Relaxed structures: Pbca HfO2(011) on R-3m LiCoO2(0001)

1 cell of HfO2(011) on 8 of LiCoO2(0001), with [100] along [1-100]; the film is strained by −0.3% and −3.6% in the plane and +1.4% along its normal. The learned potential PET-MAD placed the film on the substrate, for up to three pairs of terminations. DFT then relaxed up to 6 Å on each side of the interface, with the rest of the substrate held and the rest of the film rigid, and the same atoms of each slab alone.

The interface (32 Co, 32 Hf, 32 Li and 128 O atoms), relaxed in r2SCAN+rVV10:
224
Lattice="-4.2046 -2.4275 0 5.6061 -9.7101 0 0 0 50.4" pbc="T T F"
Li 1.358 -8.926 6.7
Li -0.043 -6.499 6.7
Li -1.445 -4.071 6.7
Li -2.846 -1.644 6.7
O 0.012 -9.704 7.643
O 2.785 -9.722 7.581
O -1.389 -7.276 7.643
O 1.384 -7.295 7.581
O -0.018 -4.867 7.581
O -2.791 -4.849 7.643
O -4.192 -2.421 7.643
O -1.419 -2.44 7.581
Co 1.394 -10.525 8.647
Co -0.008 -8.097 8.647
Co 2.812 -8.088 8.598
Co -1.409 -5.669 8.647
Co 1.41 -5.661 8.598
Co -2.811 -3.242 8.647
Co 0.009 -3.233 8.598
Co -1.393 -0.806 8.598
O 1.416 -8.893 9.646
O 4.189 -8.91 9.63
O 0.015 -6.466 9.646
O 2.788 -6.483 9.63
O 1.386 -4.055 9.63
O -1.387 -4.038 9.646
O -2.788 -1.611 9.646
O -0.015 -1.628 9.63
Li 0.004 -9.709 10.944
Li 2.805 -9.712 10.936
Li -1.397 -7.281 10.944
Li 1.404 -7.285 10.936
Li -2.799 -4.854 10.944
Li 0.002 -4.857 10.936
Li -4.2 -2.426 10.944
Li -1.399 -2.43 10.936
O 1.402 -10.519 12.248
O 0 -8.092 12.248
O 2.803 -8.092 12.248
O -1.401 -5.664 12.248
O 1.402 -5.664 12.248
O -2.803 -3.237 12.248
O 0 -3.237 12.248
O -1.402 -0.809 12.248
Co 1.401 -8.901 13.269
Co 4.205 -8.901 13.269
Co 0 -6.473 13.269
Co 2.803 -6.473 13.269
Co -1.401 -4.046 13.269
Co 1.401 -4.046 13.269
Co -2.803 -1.618 13.269
Co 0 -1.618 13.269
O 2.803 -9.71 14.29
O 1.402 -7.283 14.29
O 4.205 -7.283 14.29
O 0 -4.855 14.29
O 2.803 -4.855 14.29
O -1.401 -2.428 14.29
O 1.401 -2.427 14.29
O 0 0 14.29
Li 1.402 -10.519 15.579
Li 0 -8.092 15.579
Li 2.803 -8.092 15.579
Li -1.401 -5.664 15.579
Li 1.402 -5.664 15.579
Li -2.803 -3.237 15.579
Li 0 -3.237 15.579
Li -1.402 -0.809 15.579
O 1.401 -8.901 16.868
O 4.205 -8.901 16.868
O 0 -6.473 16.868
O 2.803 -6.473 16.868
O -1.401 -4.046 16.868
O 1.401 -4.046 16.868
O -2.803 -1.618 16.868
O 0 -1.618 16.868
Co 2.803 -9.71 17.889
Co 1.402 -7.283 17.889
Co 4.205 -7.283 17.889
Co 0 -4.855 17.889
Co 2.803 -4.855 17.889
Co -1.401 -2.428 17.889
Co 1.401 -2.427 17.889
Co 0 0 17.889
O 1.402 -10.519 18.91
O 0 -8.092 18.91
O 2.803 -8.092 18.91
O -1.401 -5.664 18.91
O 1.402 -5.664 18.91
O -2.803 -3.237 18.91
O 0 -3.237 18.91
O -1.402 -0.809 18.91
Li 2.788 -11.303 20.192
Li 1.393 -8.891 20.237
Li 4.201 -8.876 20.218
Li -0.002 -6.465 20.216
Li 2.788 -6.468 20.232
Li 1.395 -4.05 20.191
Li -1.408 -4.038 20.176
Li -0.006 -1.594 20.175
O -2.798 -4.818 21.44
O -1.404 -2.384 21.427
O 1.398 -12.067 21.479
O 2.77 -9.664 21.528
O -0.013 -4.878 21.477
O 2.756 -4.867 21.537
O -0.007 -9.694 21.564
O 1.364 -7.26 21.564
Co -0.018 -3.206 22.424
Co 4.212 -10.481 22.477
Co -1.43 -5.637 22.499
Co -2.805 -3.189 22.457
Co 1.402 -10.494 22.573
Co -0.043 -8.084 22.577
Co 2.786 -8.08 22.58
Co 1.362 -5.639 22.56
O -1.418 -3.993 23.422
O -0.01 -1.628 23.354
O 1.391 -8.881 23.549
O 2.884 -11.277 23.591
O 4.191 -8.93 23.573
O -0.124 -6.441 23.614
O 2.747 -6.426 23.602
O 1.4 -4.001 23.582
Li 1.269 -7.172 24.538
Li -2.892 -4.51 24.538
Li -0.16 -4.152 24.826
Li 0.479 -9.924 25.043
Hf 3.756 -10.598 25.503
Hf -1.388 -6.999 25.681
O 0.147 -0.956 25.705
O 0.228 -8.16 25.817
O -1.203 -4.965 26.06
O 0.911 -3.647 26.285
O 1.907 -10.134 26.405
O 3.836 -8.702 26.356
O 1.631 -6.085 26.389
Hf 1.95 -8.084 26.924
O -1.801 -2.33 26.971
Hf -2.951 -4.197 27.128
Hf 0.195 -4.902 27.745
O -0.88 -6.76 27.774
Hf 0.87 -10.816 28.103
O -0.02 -0.598 28.356
O 3.153 -7.482 28.502
O 1.01 -8.68 28.608
O 0.559 -3.021 28.719
O -1.549 -4.173 28.771
O 2.811 -10.347 28.969
Hf -1.371 -2.063 29.077
O 1.258 -5.681 29.329
Hf -0.825 -7.984 29.405
Hf 2.467 -8.686 30.207
O 4.597 -8.592 30.209
Hf -2.6 -4.902 30.489
O -1.156 -6.318 30.6
O -2.38 -2.811 30.792
O -0.319 -1.548 30.908
O 0.623 -8.041 31.027
O 2.699 -6.768 31.132
O 0.292 -3.942 31.328
Hf 0.775 -5.906 31.44
O 2.555 -9.981 31.736
Hf 1.437 -11.791 31.759
O -2.129 -4.619 32.543
Hf -1.01 -2.809 32.519
Hf -0.35 -8.695 32.838
O 4.336 -8.232 32.948
O 1.929 -5.406 33.148
O -0.198 -6.562 33.251
O -0.657 -0.914 33.372
O -2.798 -2.077 33.473
O 1.571 -8.286 33.672
Hf 3.028 -9.689 33.783
Hf -2.018 -5.922 34.103
O 0.059 -3.564 34.078
Hf 1.239 -6.594 34.863
O 3.367 -6.524 34.888
Hf -3.805 -2.826 35.182
O -2.349 -4.23 35.294
O 2.02 -10.438 35.492
O 4.083 -9.172 35.595
O -0.582 -5.955 35.713
O 1.495 -4.682 35.819
O -0.913 -1.856 36.015
Hf -0.43 -3.82 36.127
Hf 0.232 -9.705 36.446
O 1.351 -7.895 36.422
Hf 3.391 -10.433 37.206
O -3.333 -2.533 37.229
Hf -1.554 -6.609 37.525
O 3.132 -6.146 37.635
O 0.725 -3.32 37.835
O -1.402 -4.476 37.937
O 3.745 -8.538 38.058
O 1.603 -9.701 38.16
O 0.352 -6.211 38.341
Hf 1.814 -7.596 38.482
Hf -3.244 -3.817 38.797
O -1.154 -1.41 38.801
Hf 0.055 -4.505 39.507
O 2.141 -4.574 39.564
Hf 0.617 -10.408 39.854
O -3.486 -2.074 39.924
O 0.773 -8.346 40.158
O 2.902 -7.257 40.339
O -1.779 -3.922 40.425
O 0.304 -2.613 40.44
Hf -1.604 -1.876 40.887
O 3.848 -9.544 41.141
O -0.057 -5.819 41.079
Hf -1.002 -7.744 41.197
O 1.151 -10.098 41.895
Hf 2.159 -8.31 42.138
Hf -2.652 -4.527 42.231
O 1.692 -4.126 42.263
O -2.739 -2.443 42.514
O 2.436 -6.413 42.724
O -0.385 -1.668 42.68
O 0.336 -7.613 42.839
Hf 5.038 -9.373 42.854
Hf 0.518 -5.6 42.951
O -1.108 -4.644 43.519
O 3.306 -8.939 43.662

The strained slab of Pbca HfO2(011) alone (32 Hf and 64 O atoms), relaxed in r2SCAN+rVV10:
96
Lattice="-4.2046 -2.4275 0 5.6061 -9.7101 0 0 0 32" pbc="T T F"
O 0.042 -1.044 6.828
O 0.257 -7.772 6.972
Hf -1.378 -6.82 7.524
Hf 3.914 -10.328 7.627
O -1.193 -4.812 7.645
O 3.74 -8.328 7.803
O 0.904 -3.576 7.76
O 1.885 -9.971 7.989
O 1.662 -5.863 8.235
Hf 1.798 -7.89 8.258
Hf -3.023 -4.113 8.347
O -2.004 -2.327 8.588
Hf 0.141 -4.677 9.284
O -0.506 -0.453 9.349
O -0.808 -6.599 9.402
Hf 0.742 -10.547 9.597
O 3.037 -7.383 10.043
O 0.914 -8.496 10.056
O 0.444 -2.738 10.146
O -1.63 -4.077 10.327
O 2.633 -10.344 10.56
Hf -1.478 -2.016 10.63
O 1.2 -5.429 10.919
Hf -0.918 -7.912 10.967
Hf 2.378 -8.601 11.687
O 4.499 -8.567 11.686
Hf -2.672 -4.828 12
O -1.218 -6.215 12.147
O -2.476 -2.732 12.319
O -0.402 -1.45 12.424
O 0.539 -7.943 12.543
O 2.615 -6.67 12.648
O 0.208 -3.844 12.844
Hf 0.691 -5.808 12.956
Hf 1.353 -11.692 13.275
O 2.471 -9.883 13.252
Hf -1.094 -2.71 14.035
O -2.213 -4.521 14.059
Hf -0.433 -8.597 14.354
O 4.253 -8.133 14.464
O 1.845 -5.307 14.664
O -0.282 -6.464 14.767
O -0.741 -0.815 14.887
O -2.882 -1.979 14.989
O 1.487 -8.187 15.188
Hf 2.944 -9.59 15.299
Hf -2.102 -5.824 15.619
O -0.025 -3.466 15.594
Hf 1.156 -6.495 16.379
O 3.283 -6.426 16.403
Hf -3.888 -2.727 16.698
O -2.432 -4.132 16.81
O 1.936 -10.339 17.007
O 3.999 -9.074 17.11
O -0.665 -5.857 17.229
O 1.411 -4.584 17.335
O -0.996 -1.758 17.531
Hf -0.513 -3.722 17.643
O 1.267 -7.797 17.938
Hf 0.149 -9.606 17.962
Hf 3.308 -10.334 18.722
O -3.417 -2.435 18.745
Hf -1.638 -6.511 19.041
O 3.048 -6.047 19.15
O 0.641 -3.221 19.35
O -1.486 -4.378 19.453
O 3.661 -8.44 19.574
O 1.52 -9.603 19.675
O 0.269 -6.113 19.857
Hf 1.73 -7.498 19.998
Hf -3.328 -3.719 20.312
O -1.237 -1.311 20.317
Hf -0.028 -4.407 21.023
O 2.057 -4.475 21.08
O 2.036 -11.686 21.439
Hf 0.533 -10.31 21.37
O 0.689 -8.247 21.674
O 2.818 -7.159 21.855
O -1.863 -3.824 21.941
O 0.221 -2.514 21.956
Hf -1.687 -1.778 22.403
O -0.141 -5.72 22.595
O 3.764 -9.445 22.657
Hf -1.086 -7.646 22.713
O 1.067 -10 23.411
Hf 2.075 -8.212 23.654
Hf -2.736 -4.429 23.747
O 1.609 -4.027 23.778
O -2.823 -2.345 24.03
O 2.352 -6.314 24.24
O -0.469 -1.569 24.196
Hf 4.954 -9.275 24.37
O 0.252 -7.515 24.355
Hf 0.435 -5.502 24.466
O -1.191 -4.546 25.035
O 3.222 -8.841 25.178
